Relaxed point defects in InPO4 (Cmcm)

Each is one defect in a periodic cell, named by the atoms that it adds and removes. Nearby atoms may have rearranged, and its site needn't be the most stable one. Unless it was free, the lattice is the bulk crystal's, which may come from another functional.

One interstitial P atom (In16O64P17, charge +4, atomic moments summing to 0.7 μB), loosely relaxed in r2SCAN:
97
Lattice="10.6679 0 0 5.334 -8.0273 -6.8128 5.334 8.0273 -6.8128" pbc="T T T"
O 14.6 -0.231 -11.977
P 13.34 -1.163 -11.945
P 18.667 -1.162 -11.91
O 12.056 -0.277 -11.925
O 17.395 -0.237 -11.893
O 19.931 -0.25 -11.93
O 18.679 -1.971 -10.631
O 13.41 -1.941 -10.645
O 10.614 2.043 -10.64
O 15.933 2.081 -10.607
In 15.941 0.02 -10.353
In 10.639 -0.04 -10.298
In 13.374 -3.972 -10.211
In 7.999 3.872 -10.19
O 13.255 1.96 -9.996
O 10.647 -2.053 -9.756
O 16.102 -1.977 -9.762
O 7.808 1.782 -9.665
P 13.277 1.157 -8.752
O 14.583 0.271 -8.686
P 16.08 -2.897 -8.597
O 12.07 0.224 -8.632
O 9.42 4.248 -8.571
O 11.959 4.274 -8.568
P 10.675 5.191 -8.573
O 9.408 -3.763 -8.452
O 6.678 -3.747 -8.496
O 11.974 -3.706 -8.473
O 14.786 -3.666 -8.451
P 10.679 -2.831 -8.465
O 14.715 4.248 -8.535
O 17.283 4.274 -8.524
P 15.999 5.177 -8.528
O 9.413 0.287 -8.443
P 8.174 1.169 -8.353
O 6.964 -0.027 -8.134
O 13.382 1.926 -7.389
O 10.673 5.972 -7.282
O 13.342 -6.04 -7.234
O 10.638 -2.034 -7.169
O 16.176 -1.982 -7.227
O 15.975 5.96 -7.236
O 7.979 -6.211 -7.147
O 8.11 1.986 -7.115
P 6.495 -0.824 -6.864
In 8.065 -4.224 -6.806
In 13.297 -4.029 -6.768
In 10.882 0.002 -6.83
In 8.054 4.085 -6.825
In 13.301 4.113 -6.844
In 10.718 8.014 -6.816
In 16.005 8.008 -6.819
In 14.984 0.707 -6.642
O 7.839 -1.789 -6.519
O 5.497 2.33 -6.53
O 5.343 -5.992 -6.406
O 10.629 -5.978 -6.376
O 13.439 -1.95 -6.359
O 10.766 2.018 -6.399
O 8.008 6.095 -6.428
O 13.295 6.119 -6.407
O 6.836 -0.219 -5.33
P 5.325 -5.199 -5.124
P 10.656 -5.177 -5.101
O 4.055 -4.277 -5.109
O 6.612 -4.262 -5.143
O 11.948 -4.304 -5.072
O 9.405 -4.2 -5.123
P 8.178 -1.116 -5.071
O 9.402 -0.275 -5.149
O 12.099 -0.306 -5.068
P 10.717 2.827 -5.115
P 5.417 2.988 -5.144
O 9.451 3.743 -5.125
O 12.009 3.725 -5.116
O 4.076 3.783 -5.135
O 6.649 3.899 -5.058
P 13.315 -1.279 -5.004
O 3.899 -0.298 -4.904
O 5.374 1.996 -4.005
O 7.983 -1.952 -3.889
O 13.294 -2.089 -3.759
O 10.708 2.036 -3.826
In 8.011 -4.009 -3.417
In 2.757 4.004 -3.428
In 10.758 0.02 -3.339
In 5.314 0.053 -3.282
O 5.371 -2.023 -3.043
O 10.612 -2.044 -2.998
O 8.009 2.021 -3
O 2.709 1.975 -2.915
O 1.439 0.184 -1.704
O 3.967 0.234 -1.67
O 6.763 0.285 -1.725
O 9.302 0.305 -1.725
P 2.683 1.117 -1.671
P 8.035 1.215 -1.716

One interstitial In atom (In17O64P16, charge +3), loosely relaxed in r2SCAN:
97
Lattice="10.6679 0 0 5.334 -8.0273 -6.8128 5.334 8.0273 -6.8128" pbc="T T T"
P 18.67 -1.204 -11.926
P 13.336 -1.029 -11.924
O 17.402 -0.287 -11.926
O 19.937 -0.287 -11.926
O 12.052 -0.16 -11.924
O 14.622 -0.163 -11.922
O 18.669 -1.994 -10.637
O 13.335 -1.836 -10.643
O 10.628 2.055 -10.631
O 16.031 2.052 -10.631
In 7.984 -4.009 -10.186
In 10.635 0.018 -10.23
In 16.037 0.015 -10.228
In 13.339 3.971 -10.237
In 13.339 -3.777 -10.107
O 10.675 -2.023 -9.77
O 15.994 -2.026 -9.764
O 13.328 1.951 -9.837
O 7.993 1.981 -9.722
O 14.587 0.243 -8.561
O 9.391 -3.765 -8.515
O 17.273 -3.768 -8.505
O 11.934 -3.739 -8.496
O 14.732 -3.735 -8.487
P 10.644 -2.839 -8.498
P 16.023 -2.838 -8.489
O 12.062 0.264 -8.546
P 7.994 1.159 -8.472
P 13.331 1.177 -8.549
O 9.4 4.291 -8.549
O 11.94 4.26 -8.53
O 14.727 4.262 -8.52
O 17.27 4.289 -8.54
P 10.69 5.19 -8.548
P 15.979 5.188 -8.539
O 6.713 0.292 -8.419
O 9.266 0.278 -8.434
O 13.329 -6.042 -7.321
O 10.66 6.003 -7.275
O 16.012 6.006 -7.268
O 7.996 -6.08 -7.198
O 10.635 -2.077 -7.189
O 16.041 -2.072 -7.184
O 13.359 1.961 -7.249
O 8.014 2.053 -7.179
In 10.789 -0.055 -6.86
In 15.83 -0.054 -6.86
In 8.007 4.258 -6.93
In 10.698 -8.011 -6.808
In 15.971 -8.009 -6.807
In 8.004 -4.06 -6.798
In 13.33 -4.031 -6.779
In 13.318 4.016 -6.85
O 5.295 -5.973 -6.404
O 10.698 -5.974 -6.405
O 8.006 -1.997 -6.398
O 13.339 -1.966 -6.41
O 5.4 1.968 -6.37
O 10.659 1.976 -6.384
O 13.335 6.031 -6.4
O 8.003 6.199 -6.398
P 5.322 -5.188 -5.111
P 10.676 -5.192 -5.111
O 4.056 -4.26 -5.112
O 6.603 -4.288 -5.111
O 9.399 -4.286 -5.111
O 11.943 -4.265 -5.11
P 7.992 -1.253 -5.111
P 13.321 -1.203 -5.11
O 12.044 -0.294 -5.111
O 14.575 -0.254 -5.111
O 6.764 -0.21 -5.111
O 9.191 -0.172 -5.114
In 7.937 1.642 -5.117
P 5.288 2.798 -5.108
P 10.708 2.787 -5.111
O 6.682 3.611 -5.109
O 9.288 3.56 -5.114
O 4.065 3.716 -5.114
O 11.899 3.757 -5.112
O 8.009 -1.993 -3.821
O 13.34 -1.966 -3.811
O 5.388 1.975 -3.841
O 10.66 1.979 -3.837
In 13.333 -4.032 -3.444
In 5.167 -0.055 -3.364
In 10.787 -0.053 -3.364
O 8.011 2.046 -3.052
O 5.372 -2.075 -3.043
O 10.635 -2.077 -3.034
O 2.683 1.963 -2.973
O 6.714 0.289 -1.801
O 9.267 0.277 -1.79
P 7.994 1.158 -1.754
O 3.919 0.244 -1.666
O 1.394 0.263 -1.679
P 2.662 1.177 -1.676

One interstitial In atom (In17O64P16, charge +1), loosely relaxed in r2SCAN:
97
Lattice="10.6679 0 0 5.334 -8.0273 -6.8128 5.334 8.0273 -6.8128" pbc="T T T"
P 18.666 -1.2 -11.926
P 13.331 -1.053 -11.925
O 17.392 -0.294 -11.926
O 19.941 -0.295 -11.925
O 12.049 -0.171 -11.927
O 14.614 -0.174 -11.924
O 18.665 -1.99 -10.637
O 13.329 -1.836 -10.63
O 10.652 2.037 -10.633
O 16.008 2.038 -10.634
In 7.996 -4.015 -10.189
In 13.333 -3.83 -10.168
In 10.645 -0.003 -10.228
In 16.021 -0.003 -10.227
In 13.332 3.893 -10.216
O 7.996 1.906 -9.979
O 10.649 -2.04 -9.785
O 16.012 -2.04 -9.787
O 13.33 1.877 -9.831
P 7.997 1.217 -8.637
O 9.386 4.328 -8.553
O 17.278 4.324 -8.552
O 9.401 -3.779 -8.511
O 17.262 -3.779 -8.511
O 11.943 -3.703 -8.481
O 14.721 -3.701 -8.479
P 10.645 -2.831 -8.496
P 16.019 -2.83 -8.496
O 12.056 0.228 -8.509
O 14.604 0.224 -8.511
O 6.727 0.315 -8.52
O 9.263 0.307 -8.523
P 13.331 1.129 -8.521
O 11.928 4.249 -8.524
O 14.736 4.247 -8.524
P 10.685 5.199 -8.54
P 15.98 5.196 -8.54
O 8.005 2.178 -7.469
O 13.337 1.954 -7.254
O 10.681 5.992 -7.252
O 15.984 5.99 -7.252
O 7.996 -6.151 -7.206
O 10.619 -2.034 -7.214
O 16.049 -2.031 -7.216
O 13.33 -6.122 -7.059
In 7.997 4.195 -6.864
In 10.683 -8.027 -6.811
In 7.997 -4.135 -6.82
In 13.332 -4.03 -6.791
In 10.712 -0.006 -6.832
In 15.948 -0.004 -6.831
In 13.331 4.011 -6.846
O 5.316 -5.987 -6.403
O 10.674 -5.986 -6.403
O 7.998 -2.122 -6.415
O 13.334 -1.963 -6.397
O 5.406 2.057 -6.378
O 10.592 2.053 -6.378
O 13.331 6.037 -6.401
O 7.998 6.191 -6.406
P 5.323 -5.202 -5.111
P 10.671 -5.2 -5.11
O 4.071 -4.263 -5.11
O 6.612 -4.32 -5.112
O 9.382 -4.317 -5.111
O 11.925 -4.264 -5.11
P 7.996 -1.395 -5.111
P 13.331 -1.173 -5.112
O 6.707 -0.466 -5.111
O 9.285 -0.463 -5.113
O 12.061 -0.248 -5.112
O 14.597 -0.24 -5.113
In 7.995 1.523 -5.115
P 5.313 2.893 -5.11
P 10.682 2.89 -5.11
O 11.994 3.707 -5.112
O 14.667 3.708 -5.113
O 6.514 3.917 -5.107
O 9.48 3.914 -5.111
O 7.999 -2.12 -3.806
O 13.335 -1.961 -3.825
O 5.4 2.056 -3.841
O 10.596 2.056 -3.841
In 13.333 -4.028 -3.429
In 5.279 -0.006 -3.393
In 10.71 -0.007 -3.394
O 5.378 -2.033 -3.01
O 10.62 -2.036 -3.01
O 2.665 1.955 -2.971
O 7.999 2.179 -2.757
O 1.386 0.228 -1.716
O 3.934 0.224 -1.714
O 6.726 0.313 -1.705
O 9.262 0.31 -1.704
P 2.661 1.128 -1.705
P 7.996 1.217 -1.589
In 10.643 0 0.001

One interstitial In atom (In17O64P16, charge +2, atomic moments summing to 0.8 μB), loosely relaxed in r2SCAN:
97
Lattice="10.6679 0 0 5.334 -8.0273 -6.8128 5.334 8.0273 -6.8128" pbc="T T T"
P 18.668 -1.204 -11.925
P 13.334 -1.03 -11.925
O 17.397 -0.293 -11.926
O 19.937 -0.29 -11.925
O 12.047 -0.162 -11.927
O 14.618 -0.156 -11.923
O 18.669 -1.993 -10.636
O 13.335 -1.821 -10.633
O 10.639 2.045 -10.632
O 16.026 2.047 -10.631
In 7.992 -4.015 -10.191
In 10.636 0.008 -10.227
In 16.031 0.009 -10.226
In 13.33 3.918 -10.225
In 13.327 -3.787 -10.136
O 10.663 -2.031 -9.774
O 16.007 -2.03 -9.775
O 13.332 1.904 -9.832
O 7.999 1.957 -9.842
O 9.394 -3.772 -8.514
O 17.262 -3.779 -8.513
O 11.936 -3.723 -8.486
O 14.72 -3.713 -8.486
P 10.642 -2.836 -8.494
P 16.019 -2.834 -8.495
O 12.063 0.236 -8.527
O 14.6 0.233 -8.53
O 6.725 0.31 -8.465
O 9.268 0.304 -8.468
P 13.332 1.148 -8.53
P 7.998 1.201 -8.544
O 11.928 4.248 -8.524
O 9.387 4.314 -8.548
O 14.728 4.254 -8.521
O 17.27 4.303 -8.55
P 10.685 5.193 -8.542
P 15.976 5.19 -8.541
O 8.004 2.119 -7.304
O 10.676 5.999 -7.263
O 16.001 5.996 -7.262
O 7.999 -6.124 -7.206
O 13.334 -6.071 -7.193
O 10.625 -2.057 -7.199
O 16.044 -2.055 -7.2
O 13.338 1.955 -7.249
In 7.992 4.239 -6.898
In 10.693 -8.017 -6.81
In 15.969 -8.019 -6.812
In 7.995 -4.11 -6.812
In 13.329 -4.022 -6.783
In 10.761 -0.032 -6.846
In 15.896 -0.03 -6.846
In 13.325 4.01 -6.844
O 5.305 -5.982 -6.405
O 10.692 -5.98 -6.404
O 7.999 -2.079 -6.411
O 13.334 -1.958 -6.403
O 5.398 2.013 -6.376
O 10.606 2.012 -6.375
O 13.336 6.032 -6.4
O 8.005 6.205 -6.403
P 5.32 -5.199 -5.112
P 10.674 -5.197 -5.111
O 4.061 -4.264 -5.112
O 6.604 -4.308 -5.112
O 9.388 -4.31 -5.112
O 11.931 -4.26 -5.111
P 7.996 -1.353 -5.112
P 13.331 -1.181 -5.111
O 6.745 -0.357 -5.112
O 9.243 -0.35 -5.112
O 12.061 -0.258 -5.112
O 14.596 -0.25 -5.111
In 7.989 1.569 -5.111
P 5.311 2.849 -5.112
P 10.68 2.847 -5.111
O 4.035 3.711 -5.112
O 11.947 3.724 -5.111
O 6.602 3.778 -5.112
O 9.379 3.762 -5.111
O 8 -2.078 -3.811
O 13.335 -1.957 -3.818
O 5.399 2.013 -3.848
O 10.606 2.012 -3.845
In 13.33 -4.021 -3.44
In 5.229 -0.032 -3.378
In 10.76 -0.033 -3.379
O 5.374 -2.057 -3.025
O 10.624 -2.058 -3.024
O 2.667 1.956 -2.976
O 8.002 2.121 -2.917
O 6.724 0.31 -1.757
O 9.267 0.304 -1.756
O 1.393 0.237 -1.699
O 3.93 0.232 -1.696
P 2.663 1.147 -1.696
P 7.997 1.201 -1.678

O in place of one P atom (In16O65P15, charge +1), loosely relaxed in r2SCAN:
96
Lattice="10.6679 0 0 5.334 -8.0273 -6.8128 5.334 8.0273 -6.8128" pbc="T T T"
P 13.331 -1.193 -11.922
P 18.663 -1.195 -11.921
O 12.038 -0.271 -11.924
O 14.587 -0.27 -11.922
O 17.405 -0.278 -11.922
O 19.952 -0.265 -11.921
O 10.642 2.161 -10.78
O 13.312 -1.984 -10.637
O 18.69 -1.984 -10.636
O 16.004 2.033 -10.636
In 10.662 -0.137 -10.232
In 15.996 -0.01 -10.228
In 18.648 4.012 -10.198
O 8.062 1.959 -9.853
O 13.261 1.967 -9.859
O 10.667 -2.158 -9.846
O 16.001 -2.053 -9.839
O 6.74 0.275 -8.552
O 9.299 0.253 -8.573
O 12.025 0.262 -8.577
O 14.583 0.275 -8.56
P 8.018 1.17 -8.56
P 13.308 1.176 -8.569
O 9.392 -3.799 -8.508
O 11.939 -3.805 -8.514
O 14.731 -3.741 -8.523
O 17.273 -3.741 -8.522
P 10.667 -2.897 -8.528
P 16.003 -2.826 -8.538
O 14.727 4.23 -8.525
O 17.274 4.223 -8.517
O 9.398 4.285 -8.508
O 11.94 4.286 -8.511
P 16.003 5.132 -8.505
P 10.669 5.2 -8.495
O 10.673 -2.052 -7.277
O 16.002 -2.004 -7.273
O 8.033 1.958 -7.274
O 13.304 1.96 -7.28
O 7.933 -6.06 -7.173
O 13.403 -6.068 -7.181
O 16.003 5.871 -7.187
O 10.669 5.974 -7.195
In 8.021 -4.003 -6.819
In 13.313 -4.014 -6.834
In 10.665 -0.023 -6.819
In 15.993 0.009 -6.83
In 8.016 3.991 -6.81
In 13.319 3.993 -6.817
In 15.989 7.891 -6.8
In 10.661 8.016 -6.804
O 10.672 -5.996 -6.394
O 8.013 -1.957 -6.395
O 13.335 -1.974 -6.398
O 5.332 2.034 -6.398
O 10.67 2.013 -6.395
O 7.98 6.043 -6.393
O 13.357 6.044 -6.394
O 5.316 -5.867 -6.249
O 5.306 -5.224 -5.109
P 10.674 -5.197 -5.109
O 9.42 -4.267 -5.111
O 11.948 -4.286 -5.11
O 4.055 -4.062 -5.109
O 6.635 -3.992 -5.11
P 7.994 -1.16 -5.106
P 13.34 -1.178 -5.111
O 6.719 -0.264 -5.107
O 9.274 -0.255 -5.11
O 12.054 -0.284 -5.109
O 14.604 -0.263 -5.11
P 5.331 2.826 -5.109
P 10.669 2.805 -5.109
O 4.048 3.723 -5.11
O 6.614 3.724 -5.109
O 9.394 3.715 -5.109
O 11.941 3.72 -5.111
O 8.017 -1.953 -3.816
O 13.339 -1.977 -3.825
O 5.332 2.035 -3.819
O 10.672 2.015 -3.822
In 8.022 -4.003 -3.402
In 5.324 0.009 -3.389
In 10.664 -0.022 -3.4
In 8.015 3.992 -3.407
In 13.318 3.991 -3.405
O 10.679 -2.052 -2.944
O 5.333 -2.005 -2.947
O 2.635 1.959 -2.94
O 8.031 1.958 -2.947
O 3.912 0.271 -1.66
O 6.738 0.278 -1.665
P 2.64 1.176 -1.65
P 8.017 1.17 -1.661
O 9.296 0.25 -1.65
O 1.354 0.265 -1.639

O in place of one P atom (In16O65P15, charge -1), loosely relaxed in r2SCAN:
96
Lattice="10.6679 0 0 5.334 -8.0273 -6.8128 5.334 8.0273 -6.8128" pbc="T T T"
P 13.341 -1.234 -11.923
P 18.655 -1.233 -11.922
O 12.052 -0.343 -11.923
O 14.593 -0.306 -11.924
O 17.397 -0.315 -11.92
O 19.937 -0.332 -11.922
O 10.678 1.926 -10.736
O 13.336 -2.019 -10.634
O 18.673 -2.02 -10.633
O 16.007 2 -10.645
In 10.659 -0.149 -10.228
In 15.992 -0.013 -10.223
O 10.671 -2.163 -9.823
O 16.002 -2.053 -9.841
O 8.037 1.979 -9.809
O 13.305 1.983 -9.808
O 14.72 4.241 -8.557
O 17.279 4.232 -8.554
O 9.388 -3.788 -8.475
O 11.947 -3.794 -8.476
O 14.731 -3.745 -8.533
O 17.271 -3.747 -8.534
P 10.669 -2.895 -8.491
P 16.002 -2.837 -8.545
O 9.281 0.243 -8.547
O 6.728 0.266 -8.538
O 12.037 0.259 -8.547
O 14.591 0.257 -8.537
P 8.009 1.165 -8.545
P 13.318 1.168 -8.544
O 9.396 4.284 -8.499
O 11.936 4.281 -8.497
P 16.002 5.133 -8.541
P 10.667 5.191 -8.488
O 10.674 -2.029 -7.26
O 16.004 -2.019 -7.279
O 13.368 -6.05 -7.224
O 7.967 -6.043 -7.223
O 8.018 1.934 -7.24
O 13.322 1.936 -7.239
O 16.003 5.868 -7.211
O 10.669 5.974 -7.192
In 7.962 -3.965 -6.76
In 13.372 -3.975 -6.762
In 10.656 0.005 -6.814
In 15.995 -0.006 -6.815
In 8 3.97 -6.832
In 13.336 3.973 -6.833
In 5.326 7.881 -6.804
In 10.664 8.014 -6.81
O 10.669 -6.029 -6.386
O 13.272 -1.859 -6.419
O 8.075 -1.845 -6.421
O 5.335 2.039 -6.399
O 10.67 2.058 -6.403
O 8 6.005 -6.398
O 13.337 6.009 -6.398
O 5.322 -6.099 -6.294
O 5.332 -5.417 -5.108
P 10.667 -5.208 -5.11
O 9.429 -4.29 -5.109
O 11.902 -4.282 -5.111
O 14.551 -3.96 -5.106
O 6.78 -3.929 -5.111
P 8.021 -1.103 -5.109
P 13.308 -1.109 -5.11
O 6.714 -0.231 -5.108
O 12.043 -0.172 -5.111
O 14.604 -0.218 -5.111
O 9.274 -0.147 -5.109
P 5.334 2.825 -5.109
P 10.669 2.839 -5.109
O 4.056 3.727 -5.11
O 6.612 3.728 -5.109
O 9.389 3.739 -5.109
O 11.946 3.745 -5.11
O 13.274 -1.855 -3.799
O 8.078 -1.848 -3.798
O 5.335 2.04 -3.817
O 10.674 2.057 -3.816
In 7.96 -3.967 -3.459
In 13.364 -3.972 -3.455
In 5.322 -0.006 -3.405
In 10.659 0.003 -3.406
In 2.669 3.972 -3.386
In 7.999 3.972 -3.385
O 10.676 -2.031 -2.961
O 2.654 1.936 -2.98
O 8.018 1.935 -2.981
O 5.338 -2.018 -2.94
O 9.283 0.246 -1.673
O 1.371 0.258 -1.671
O 3.924 0.259 -1.679
O 6.73 0.264 -1.684
P 2.65 1.168 -1.673
P 8.009 1.165 -1.677

O in place of one P atom (In16O65P15, charge -3), loosely relaxed in r2SCAN:
96
Lattice="10.6679 0 0 5.334 -8.0273 -6.8128 5.334 8.0273 -6.8128" pbc="T T T"
P 18.673 -1.262 -11.924
P 13.362 -1.239 -11.923
O 12.087 -0.378 -11.923
O 19.963 -0.42 -11.924
O 14.625 -0.319 -11.922
O 17.425 -0.322 -11.924
O 10.786 1.928 -10.744
O 18.648 -2.051 -10.636
O 13.377 -2.033 -10.636
O 16.032 1.982 -10.647
In 10.68 -0.048 -10.22
In 16.024 -0.014 -10.22
O 16.02 -2.056 -9.869
O 10.663 -2.081 -9.777
O 8.046 2.025 -9.75
O 13.368 1.969 -9.736
O 17.245 -3.783 -8.568
O 14.716 -3.729 -8.57
P 15.998 -2.848 -8.579
O 17.275 4.272 -8.567
P 15.982 5.157 -8.554
O 9.369 -3.775 -8.488
O 11.936 -3.76 -8.468
P 10.643 -2.872 -8.479
O 12.094 0.234 -8.489
O 14.64 0.239 -8.5
O 6.747 0.272 -8.531
O 9.281 0.266 -8.474
P 13.361 1.145 -8.488
P 8.024 1.187 -8.506
O 11.916 4.248 -8.458
O 9.388 4.294 -8.466
O 14.709 4.253 -8.541
P 10.668 5.179 -8.453
O 8.039 -6.062 -7.293
O 13.382 -6.002 -7.282
O 16.008 -2.031 -7.318
O 16.002 5.948 -7.255
O 10.625 -2.047 -7.222
O 7.978 1.945 -7.191
O 13.357 1.911 -7.178
O 10.684 5.973 -7.164
In 5.374 -0.033 -6.802
In 10.717 -0.014 -6.798
In 7.962 3.982 -6.845
In 13.345 3.955 -6.838
In 5.348 7.981 -6.811
In 10.687 8.014 -6.812
In 7.812 -4.035 -6.702
In 13.454 -3.929 -6.716
O 13.156 -1.737 -6.462
O 10.698 -6.046 -6.383
O 8.059 -1.86 -6.426
O 5.336 2.026 -6.396
O 10.651 2.059 -6.403
O 8.044 5.996 -6.398
O 13.314 5.974 -6.398
O 5.454 -6.097 -6.289
O 4.661 -5.955 -5.11
P 10.674 -5.214 -5.109
O 9.417 -4.333 -5.11
O 11.914 -4.301 -5.11
O 6.664 -3.934 -5.096
O 14.566 -3.527 -5.118
P 8.046 -1.133 -5.11
P 13.304 -1.079 -5.109
O 14.66 -0.27 -5.109
O 6.755 -0.21 -5.112
O 9.314 -0.195 -5.111
O 12.092 -0.039 -5.108
P 5.328 2.815 -5.109
P 10.651 2.839 -5.109
O 4.052 3.713 -5.107
O 6.587 3.742 -5.111
O 9.372 3.739 -5.11
O 11.935 3.736 -5.109
O 8.061 -1.85 -3.787
O 13.159 -1.744 -3.759
O 5.341 2.025 -3.824
O 10.651 2.061 -3.814
In 7.833 -4.024 -3.503
In 2.798 -3.932 -3.511
In 5.379 -0.035 -3.418
In 10.716 -0.011 -3.421
In 2.675 3.958 -3.376
In 7.959 3.98 -3.378
O 10.623 -2.044 -2.998
O 2.69 1.914 -3.039
O 7.98 1.943 -3.028
O 5.344 -2.032 -2.902
O 1.427 0.236 -1.73
O 3.973 0.239 -1.722
O 6.748 0.271 -1.688
O 9.282 0.266 -1.742
P 2.695 1.145 -1.732
P 8.024 1.186 -1.713

O in place of one P atom (In16O65P15, charge -5), loosely relaxed in r2SCAN:
96
Lattice="10.6679 0 0 5.334 -8.0273 -6.8128 5.334 8.0273 -6.8128" pbc="T T T"
P 13.381 -1.266 -11.987
O 12.041 -0.533 -11.974
O 14.578 -0.25 -11.984
P 18.71 -1.143 -11.942
O 17.405 -0.272 -11.935
O 19.941 -0.204 -11.94
O 11.671 1.891 -11.823
O 13.495 -2.054 -10.704
O 18.755 -1.968 -10.674
O 10.753 1.927 -10.661
O 16.101 2.061 -10.537
In 15.932 0.072 -10.269
In 10.79 -0.06 -10.19
In 8.038 -4.005 -10.124
O 10.866 -2.097 -9.869
O 16.097 -1.936 -9.941
O 8.066 2.059 -9.756
O 13.414 2.123 -9.68
O 9.559 -3.846 -8.707
O 17.184 -3.762 -8.672
O 14.674 -3.547 -8.693
P 16.011 -2.786 -8.7
P 10.768 -2.935 -8.587
O 9.245 0.221 -8.593
O 17.374 0.314 -8.572
P 8.007 1.165 -8.552
O 12.046 -3.84 -8.52
O 12.109 0.304 -8.487
O 14.619 0.299 -8.51
P 13.332 1.224 -8.467
O 12.02 4.353 -8.457
O 9.503 4.23 -8.43
O 6.693 4.336 -8.419
O 14.832 4.369 -8.378
P 10.724 5.209 -8.443
P 16.115 5.291 -8.394
O 16.057 -2.042 -7.371
O 15.459 -5.629 -7.268
O 10.771 -2.087 -7.35
O 12.909 -6.284 -7.21
O 7.746 -5.963 -7.241
O 8.041 1.879 -7.211
O 13.389 1.98 -7.154
O 10.71 6.068 -7.203
O 16.09 6.196 -7.195
In 10.704 -7.89 -6.842
In 13.627 -4.299 -6.807
In 15.997 -0.044 -6.818
In 8.048 3.92 -6.827
In 13.392 4.019 -6.783
In 5.368 -7.56 -6.707
In 10.175 -0.228 -6.665
O 8.277 -1.549 -6.523
O 13.299 -2.088 -6.426
O 10.701 1.89 -6.382
O 5.377 2.008 -6.416
O 8.146 5.951 -6.439
O 13.354 6.059 -6.394
O 10.458 -5.939 -6.232
In 6.082 -4.42 -6.201
O 4.207 -3.966 -5.19
P 13.204 -1.235 -5.201
O 11.875 -0.435 -5.162
O 14.432 -0.208 -5.231
O 12.136 -4.439 -5.117
O 7.069 -3.066 -5.061
P 7.839 -1.384 -5.07
O 6.494 -0.509 -5.051
P 10.709 2.718 -5.121
P 5.347 2.782 -5.118
O 9.415 3.625 -5.126
O 4.098 3.704 -5.099
O 6.621 3.69 -5.114
O 11.954 3.679 -5.128
P 10.739 -5.109 -4.992
O 9.024 -0.022 -4.924
O 9.688 -4.04 -4.82
O 5.361 1.945 -3.867
O 13.362 -1.9 -3.832
O 10.723 1.982 -3.808
O 8.245 -1.742 -3.602
In 3.005 -3.975 -3.545
In 5.037 -0.089 -3.452
In 8.149 -3.858 -3.405
In 10.405 -0.07 -3.358
In 7.987 3.95 -3.429
O 2.683 1.96 -3.007
O 5.287 -2.079 -2.938
O 10.81 -2.047 -2.924
O 8.017 1.938 -2.92
O 6.572 0.163 -1.882
O 11.961 0.301 -1.75
P 7.856 1.044 -1.715
P 2.536 1.244 -1.669
O 9.103 0.141 -1.606
O 3.838 0.325 -1.618

O in place of one P atom (In16O65P15, charge -2, atomic moments summing to 0.9 μB), loosely relaxed in r2SCAN:
96
Lattice="10.6679 0 0 5.334 -8.0273 -6.8128 5.334 8.0273 -6.8128" pbc="T T T"
P 13.355 -1.23 -11.922
P 18.676 -1.244 -11.923
O 19.977 -0.402 -11.924
O 12.082 -0.348 -11.922
O 14.621 -0.318 -11.921
O 17.431 -0.299 -11.924
O 10.74 1.958 -10.765
O 13.353 -2.022 -10.635
O 18.65 -2.029 -10.633
O 16.016 1.996 -10.646
In 8.012 -4.05 -10.184
In 10.695 -0.056 -10.215
In 16.021 -0.009 -10.222
O 10.663 -2.086 -9.775
O 16 -2.049 -9.85
O 8.031 1.99 -9.781
O 13.328 1.98 -9.755
O 17.248 -3.764 -8.555
P 15.994 -2.84 -8.558
O 14.707 4.272 -8.565
O 17.272 4.258 -8.561
P 15.989 5.161 -8.562
O 9.371 -3.755 -8.464
O 11.935 -3.772 -8.474
O 14.715 -3.735 -8.547
P 10.653 -2.867 -8.472
O 12.081 0.242 -8.496
O 6.746 0.259 -8.528
O 9.288 0.263 -8.504
O 14.629 0.26 -8.51
P 8.019 1.173 -8.519
P 13.349 1.163 -8.501
O 9.385 4.29 -8.489
O 11.917 4.266 -8.473
P 10.662 5.188 -8.474
O 7.996 -6.048 -7.276
O 13.368 -6.033 -7.254
O 16.001 -2.024 -7.293
O 16.002 5.944 -7.259
O 10.682 -2.035 -7.215
O 7.996 1.947 -7.216
O 13.347 1.927 -7.191
O 10.663 5.978 -7.182
In 13.4 -3.972 -6.751
In 5.365 -0.016 -6.807
In 10.68 0.001 -6.802
In 7.977 3.984 -6.838
In 13.345 3.972 -6.845
In 5.364 7.972 -6.817
In 10.683 8.018 -6.809
In 7.845 -3.997 -6.709
O 10.681 -6.033 -6.384
O 13.279 -1.85 -6.418
O 8.078 -1.836 -6.428
O 5.337 2.038 -6.397
O 10.667 2.059 -6.401
O 8.019 6.007 -6.397
O 13.316 5.995 -6.398
O 5.408 -6.068 -6.269
O 4.62 -5.953 -5.111
P 10.666 -5.206 -5.109
O 9.43 -4.296 -5.109
O 11.924 -4.303 -5.11
O 6.676 -3.933 -5.104
O 14.623 -3.889 -5.113
P 8.04 -1.112 -5.11
P 13.33 -1.105 -5.108
O 6.74 -0.21 -5.111
O 9.299 -0.157 -5.111
O 14.639 -0.235 -5.107
O 12.08 -0.147 -5.108
P 5.331 2.827 -5.11
P 10.666 2.844 -5.109
O 4.057 3.73 -5.109
O 6.6 3.742 -5.112
O 9.382 3.739 -5.11
O 11.943 3.745 -5.109
O 13.278 -1.854 -3.801
O 8.079 -1.831 -3.788
O 5.343 2.041 -3.82
O 10.667 2.059 -3.817
In 2.737 -3.976 -3.472
In 7.852 -3.993 -3.503
In 5.37 -0.013 -3.411
In 10.676 0 -3.416
In 7.974 3.981 -3.385
O 10.678 -2.036 -3.006
O 2.68 1.932 -3.027
O 7.997 1.943 -3.005
O 5.337 -2.022 -2.926
O 1.414 0.242 -1.725
O 3.962 0.261 -1.71
O 6.747 0.261 -1.688
O 9.289 0.263 -1.712
P 2.682 1.164 -1.719
P 8.02 1.174 -1.699
